Relaxed point defects in MgTe (F-43m)

Each is one defect in a periodic cell, named by the atoms that it adds and removes. Nearby atoms may have rearranged, and its site needn't be the most stable one. Unless it was free, the lattice is the bulk crystal's, which may come from another functional.

In in place of one Mg atom (InMg26Te27, charge -1), relaxed in r2SCAN+rVV10:
54
Lattice="9.662 0 -9.662 0 9.662 -9.662 9.662 9.662 0" pbc="T T T"
Mg 12.76 12.77 -19.237
Mg 16.091 16.092 -19.234
Te 11.047 11.076 -17.94
Te 14.434 14.436 -17.715
Te 17.617 17.655 -17.502
Mg 12.746 9.769 -16.24
Mg 9.752 12.771 -16.225
Mg 16.093 12.901 -16.083
Mg 12.917 16.099 -16.07
Mg 9.691 6.465 -16.04
Mg 6.457 9.718 -16.008
Te 14.428 11.267 -14.558
Te 11.272 14.439 -14.55
Te 11.318 8.096 -14.471
Te 17.729 14.498 -14.478
Te 14.527 17.721 -14.458
Te 8.102 11.332 -14.447
Mg 9.707 3.282 -12.861
Mg 6.472 6.445 -12.853
Mg 3.314 9.716 -12.864
Mg 9.692 9.682 -12.862
Mg 16.084 9.753 -12.901
Mg 12.905 12.903 -12.892
Mg 9.75 16.095 -12.895
Mg 12.915 6.502 -12.84
Mg 6.5 12.925 -12.823
Te 11.482 17.655 -11.364
Te 17.643 11.465 -11.338
Te 14.51 14.5 -11.256
Te 11.323 4.871 -11.242
Te 8.081 8.071 -11.243
Te 14.508 8.103 -11.22
Te 4.878 11.33 -11.222
Te 11.308 11.297 -11.241
Te 8.112 14.508 -11.212
Mg 6.46 3.283 -9.611
Mg 3.286 6.465 -9.632
Mg 9.692 6.454 -9.631
Mg 6.464 9.682 -9.63
Mg 12.915 9.705 -9.607
Mg 9.715 12.901 -9.611
Te 8.083 4.872 -7.998
Te 4.854 8.097 -8.005
Te 11.308 8.075 -8.016
Te 8.085 11.297 -8.016
Te 14.524 11.32 -7.993
Te 11.316 14.536 -8.008
Mg 3.271 3.284 -6.387
Mg 6.483 6.501 -6.406
Mg 9.718 9.706 -6.408
Te 4.887 4.888 -4.772
Te 8.103 8.105 -4.816
Te 11.33 11.32 -4.795
In 8.586 8.576 -1.074

In in place of one Mg atom (InMg26Te27, charge -3), relaxed in r2SCAN+rVV10:
54
Lattice="9.662 0 -9.662 0 9.662 -9.662 9.662 9.662 0" pbc="T T T"
Mg 12.774 12.867 -19.161
Te 11.133 11.097 -17.855
Te 14.478 14.574 -17.808
Te 17.156 17.456 -17.141
Mg 9.828 12.863 -16.211
Mg 12.853 9.814 -16.134
Mg 16.109 13.077 -16.094
Mg 12.928 16.119 -16.047
Te 11.347 8.078 -14.506
Te 8.129 11.365 -14.498
Te 14.492 11.418 -14.494
Te 11.17 14.57 -14.504
Te 17.821 14.589 -14.492
Te 14.498 17.872 -14.492
Mg 12.871 6.427 -12.867
Mg 9.673 9.647 -12.932
Mg 16.133 9.817 -12.852
Mg 6.45 12.844 -12.873
Mg 12.89 13.079 -12.879
Mg 16.057 16.107 -12.931
Mg 19.154 12.882 -12.785
Te 11.851 17.437 -11.849
Te 11.257 4.833 -11.255
Te 8.038 8.091 -11.284
Te 14.507 8.08 -11.341
Te 11.337 11.235 -11.339
Te 4.826 11.365 -11.192
Te 8.078 14.291 -11.238
Te 14.5 14.584 -11.167
Te 17.846 11.118 -11.144
Mg 16.205 12.878 -9.831
Mg 9.663 6.479 -9.659
Mg 12.932 9.654 -9.672
Mg 9.666 12.676 -9.658
In 9.63 17.605 -9.698
Mg 6.391 9.646 -9.647
Mg 2.793 6.751 -9.405
Te 8.072 4.83 -8.065
Te 14.509 11.359 -8.127
Te 11.268 14.252 -8.06
Te 4.814 8.075 -7.978
Te 11.287 8.095 -8.036
Te 7.986 11.236 -7.985
Mg 0.272 6.756 -6.875
Mg 6.453 6.422 -6.456
Mg 6.383 0.245 -6.378
Mg 9.654 9.655 -6.39
Mg 12.897 12.824 -6.426
Te 4.837 4.805 -4.823
Te 7.975 8.081 -4.822
Te 11.199 11.358 -4.811
Mg 3.285 0.24 -3.274
Mg 9.44 6.723 -2.864
Mg 6.769 6.695 -0.192

In in place of one Mg atom (InMg26Te27, charge -2, atomic moments summing to 0.1 μB), relaxed in r2SCAN+rVV10:
54
Lattice="9.662 0 -9.662 0 9.662 -9.662 9.662 9.662 0" pbc="T T T"
Mg 16.057 16.084 -19.258
Mg 12.755 12.764 -19.236
Te 11.05 11.077 -17.924
Te 14.43 14.428 -17.706
Te 17.59 17.64 -17.522
Mg 12.766 9.784 -16.227
Mg 9.755 12.774 -16.218
Mg 9.681 6.467 -16.057
Mg 16.097 12.893 -16.07
Mg 12.913 16.105 -16.068
Mg 6.443 9.723 -16.04
Te 11.313 8.102 -14.504
Te 14.462 11.25 -14.527
Te 8.099 11.314 -14.451
Te 11.285 14.433 -14.544
Te 17.732 14.502 -14.464
Te 14.543 17.72 -14.479
Mg 3.348 9.699 -12.862
Mg 16.112 9.707 -12.856
Mg 12.915 12.894 -12.882
Mg 9.789 16.096 -12.876
Mg 6.454 6.459 -12.834
Mg 12.863 6.517 -12.825
Mg 9.722 9.66 -12.846
Mg 6.488 12.936 -12.849
Te 11.507 17.679 -11.356
Te 17.663 11.456 -11.323
Te 14.521 14.485 -11.254
Te 11.314 4.845 -11.243
Te 8.077 8.078 -11.238
Te 14.472 8.095 -11.223
Te 11.285 11.33 -11.247
Te 4.881 11.354 -11.234
Te 8.101 14.516 -11.228
Mg 3.3 6.469 -9.655
Mg 9.713 6.462 -9.653
Mg 12.833 9.662 -9.651
Mg 6.45 3.253 -9.611
Mg 6.432 9.674 -9.646
Mg 9.707 12.924 -9.62
Te 8.083 4.863 -8.013
Te 4.849 8.095 -7.996
Te 11.283 8.062 -7.994
Te 8.077 11.295 -8.027
Te 14.479 11.294 -8.026
Te 11.309 14.549 -8.021
Mg 3.262 3.285 -6.407
Mg 6.483 6.49 -6.411
Mg 9.712 9.704 -6.407
Te 4.863 4.9 -4.78
Te 8.118 8.084 -4.819
Te 11.347 11.307 -4.804
Mg 0.059 3.253 -3.206
In 8.565 8.544 -1.084

In in place of one Mg atom (InMg63Te64, charge +1), relaxed in r2SCAN+rVV10:
128
Lattice="-12.8827 0 12.8827 0 12.8827 12.8827 -12.8827 12.8827 0" pbc="T T T"
Mg -3.264 3.254 0.025
Mg -9.639 9.628 0.04
Mg -3.251 0.03 3.247
Mg -9.647 6.416 3.234
Mg -3.229 6.442 3.219
Mg -12.845 9.626 3.244
Mg -6.431 9.642 3.224
Mg -9.637 12.83 3.25
Mg -0.046 3.253 3.252
Te -4.826 4.82 4.826
Te -8.049 8.044 4.833
Te -11.28 11.266 4.843
Te -14.488 14.481 4.837
Mg -6.439 6.427 6.443
Mg -0.005 6.439 6.441
Mg -3.234 9.642 6.418
Mg -16.106 9.661 6.446
Mg -6.453 12.874 6.43
Mg -16.112 16.097 6.449
Mg -9.671 16.098 6.447
Mg -9.659 9.641 6.452
Mg -12.883 12.878 6.47
Te -8.059 11.272 8.047
Te -17.717 14.477 8.049
Te -14.488 17.703 8.046
Te -8.056 4.82 8.057
Te -11.285 8.043 8.053
Te -4.83 8.046 8.053
Te -14.498 11.267 8.053
Te -11.269 14.489 8.057
Mg -9.636 0.033 9.632
Mg -12.854 3.253 9.617
Mg -6.465 9.641 9.647
Mg -0.053 9.626 9.628
Mg -3.271 12.828 9.612
Mg -9.663 6.44 9.655
Mg -16.11 6.456 9.655
Mg -19.32 9.662 9.66
Mg -12.884 9.663 9.663
Mg -16.102 12.88 9.665
Mg -9.668 12.874 9.667
Mg -19.317 16.097 9.654
Mg -12.885 16.094 9.666
Mg -6.465 16.101 9.653
Mg -16.115 19.297 9.65
Mg -9.67 19.311 9.658
Te -11.287 4.832 11.275
Te -8.061 8.043 11.277
Te -14.499 8.054 11.266
Te -17.713 11.267 11.268
Te -11.278 11.269 11.271
Te -4.855 11.266 11.267
Te -20.928 14.482 11.279
Te -14.494 14.486 11.271
Te -8.057 14.491 11.267
Te -17.719 17.703 11.278
Te -11.269 17.704 11.269
Te -14.493 20.909 11.273
Mg -9.632 3.252 12.84
Mg -3.256 9.624 12.83
Mg -6.443 6.438 12.878
Mg -12.885 6.471 12.88
Mg -16.102 9.663 12.881
Mg -9.668 9.665 12.878
Mg -19.296 12.878 12.884
Mg -12.885 12.878 12.88
Mg -6.471 12.881 12.882
Mg -16.1 16.094 12.88
Mg -9.667 16.093 12.884
Mg -12.879 19.288 12.887
Mg -6.451 19.324 12.879
Te -14.492 4.833 14.477
Te -17.714 8.043 14.48
Te -11.274 8.059 14.492
Te -20.926 11.269 14.49
Te -14.495 11.269 14.488
Te -8.058 11.267 14.491
Te -24.147 14.503 14.503
Te -17.71 14.491 14.498
Te -11.276 14.485 14.489
Te -4.837 14.483 14.482
Te -20.944 17.709 14.497
Te -14.496 17.704 14.496
Te -8.048 17.703 14.486
Te -17.71 20.94 14.496
Te -11.27 20.912 14.495
Te -14.507 24.139 14.494
Mg -9.669 6.452 16.098
Mg -12.888 9.666 16.097
Mg -6.455 9.66 16.098
Mg -16.099 12.875 16.098
Mg -9.668 12.879 16.097
Mg -19.32 16.098 16.097
Mg -12.881 16.093 16.098
Mg -6.447 16.099 16.108
Mg -16.108 19.31 16.096
Te -14.488 8.043 17.704
Te -17.718 11.273 17.707
Te -11.273 11.268 17.707
Te -20.95 14.498 17.7
Te -14.498 14.491 17.708
Te -8.053 14.48 17.709
Te -24.152 17.709 17.706
Te -17.726 17.716 17.708
Te -11.278 17.704 17.716
Te -20.94 20.933 17.71
Te -14.507 20.939 17.699
Te -17.711 24.143 17.701
Mg -9.668 9.66 19.311
Mg -12.884 12.88 19.293
Mg -6.444 12.875 19.321
Mg -16.112 16.101 19.301
Mg -9.653 16.1 19.315
Mg -19.332 19.325 19.318
Mg -12.885 19.323 19.315
Te -14.498 11.267 20.911
Te -17.721 14.499 20.927
Te -11.281 14.483 20.924
Te -20.942 17.716 20.924
Te -14.512 17.71 20.928
Te -24.153 20.941 20.939
Te -17.724 20.935 20.926
Te -20.948 24.144 20.938
Te -14.524 14.507 24.122
Te -17.721 17.71 24.135
Te -20.951 20.94 24.142
Te -24.153 24.14 24.141
In -12.896 12.9 25.755

In in place of one Mg atom (InMg63Te64, atomic moments summing to 0.6 μB), relaxed in r2SCAN+rVV10:
128
Lattice="-12.8827 0 12.8827 0 12.8827 12.8827 -12.8827 12.8827 0" pbc="T T T"
Mg -3.266 3.26 0.007
Mg -6.445 3.231 3.226
Mg -0.023 3.226 3.227
Mg -9.659 6.447 3.223
Mg -3.224 6.446 3.221
Mg -9.663 12.858 3.22
Mg -3.277 0.005 3.277
Te -4.829 4.837 4.836
Te -8.046 8.055 4.834
Te -11.282 11.263 4.833
Te -14.501 14.492 4.838
Mg -6.443 0.008 6.439
Mg -9.655 3.231 6.436
Mg -3.222 3.227 6.449
Mg -0.009 6.422 6.422
Mg -6.434 6.45 6.447
Mg -9.664 9.657 6.443
Mg -12.888 12.877 6.447
Mg -6.461 12.87 6.421
Mg -9.675 16.087 6.423
Te -11.277 8.047 8.048
Te -8.045 4.837 8.051
Te -4.824 8.06 8.059
Te -14.5 11.264 8.05
Te -8.056 11.267 8.052
Te -17.711 14.493 8.052
Te -11.276 14.487 8.054
Te -14.495 17.717 8.058
Mg -9.604 0.004 9.605
Mg -12.875 3.258 9.616
Mg -3.265 12.873 9.62
Mg -9.664 19.305 9.648
Mg -6.432 3.226 9.659
Mg -9.662 6.443 9.657
Mg -12.885 9.657 9.66
Mg -6.446 9.662 9.664
Mg -16.104 12.879 9.661
Mg -9.663 12.879 9.663
Mg -12.884 16.102 9.663
Mg -6.454 16.097 9.65
Mg -16.098 19.33 9.668
Te -11.276 4.834 11.265
Te -14.499 8.046 11.265
Te -8.057 8.05 11.27
Te -17.715 11.264 11.266
Te -11.276 11.267 11.27
Te -4.837 11.273 11.276
Te -20.926 14.491 11.264
Te -14.495 14.489 11.27
Te -8.054 14.49 11.275
Te -17.707 17.717 11.271
Te -11.275 17.713 11.275
Te -14.489 20.943 11.278
In -0.051 12.811 12.832
Mg -9.656 3.225 12.86
Mg -12.887 6.443 12.878
Mg -6.461 6.421 12.875
Mg -3.274 9.616 12.886
Mg -16.104 9.657 12.879
Mg -9.664 9.66 12.882
Mg -19.318 12.878 12.877
Mg -12.884 12.879 12.881
Mg -6.445 12.885 12.89
Mg -16.102 16.102 12.881
Mg -9.664 16.103 12.883
Mg -12.88 19.326 12.886
Mg -6.444 19.317 12.886
Te -14.5 4.835 14.49
Te -17.716 8.048 14.487
Te -11.276 8.049 14.488
Te -20.931 11.265 14.484
Te -14.495 11.267 14.489
Te -8.056 11.271 14.493
Te -24.11 14.547 14.539
Te -17.71 14.488 14.489
Te -11.275 14.49 14.49
Te -4.837 14.497 14.5
Te -20.943 17.702 14.484
Te -14.491 17.713 14.491
Te -8.058 17.715 14.496
Te -17.751 20.895 14.499
Te -11.271 20.938 14.493
Te -14.635 24.032 14.632
Mg -9.676 6.419 16.09
Mg -6.458 9.647 16.103
Mg -19.32 9.659 16.101
Mg -12.883 9.66 16.101
Mg -16.101 12.88 16.102
Mg -9.663 12.884 16.102
Mg -19.342 16.086 16.09
Mg -12.882 16.103 16.102
Mg -16.117 19.304 16.103
Mg -12.888 22.497 16.146
Te -14.496 8.053 17.71
Te -17.712 11.268 17.709
Te -11.273 11.271 17.71
Te -20.946 14.479 17.702
Te -14.49 14.49 17.712
Te -8.053 14.498 17.71
Te -24.165 17.703 17.706
Te -17.733 17.693 17.702
Te -11.268 17.715 17.707
Te -20.95 20.91 17.699
Te -14.512 20.899 17.732
Te -17.749 24.133 17.737
Mg -9.663 9.648 19.309
Mg -16.101 9.663 19.321
Mg -12.875 12.886 19.322
Mg -16.115 16.096 19.312
Mg -19.335 19.308 19.313
Mg -12.878 19.316 19.321
Mg -16.112 22.532 19.327
Te -14.489 11.275 20.93
Te -17.747 14.488 20.902
Te -11.263 14.498 20.928
Te -20.947 17.694 20.915
Te -14.508 17.724 20.905
Te -24.151 20.897 20.899
Te -17.722 20.916 20.924
Te -20.91 24.132 20.898
Mg -12.881 9.617 22.495
Mg -16.11 19.317 22.537
Mg -19.32 22.532 22.535
Te -14.612 14.615 24.037
Te -24.016 24.033 24.014
Te -17.743 17.725 24.139
Te -20.916 20.899 24.135
Mg -22.5 22.498 25.759
